Relaxed crystal structures

La2AlTe (C2/m), relaxed in r2SCAN:
{"group": "C2/m", "cell": {"a": 11.98, "b": 4.068, "c": 13.087, "beta": 125}, "sites": [["La", "4i", 0.4133, 0, 0.1081], ["La", "4i", 0.8143, 0, 0.3532], ["Al", "4i", 0.1309, 0, 0.1074], ["Te", "4i", 0.5662, 0, 0.4021]]}
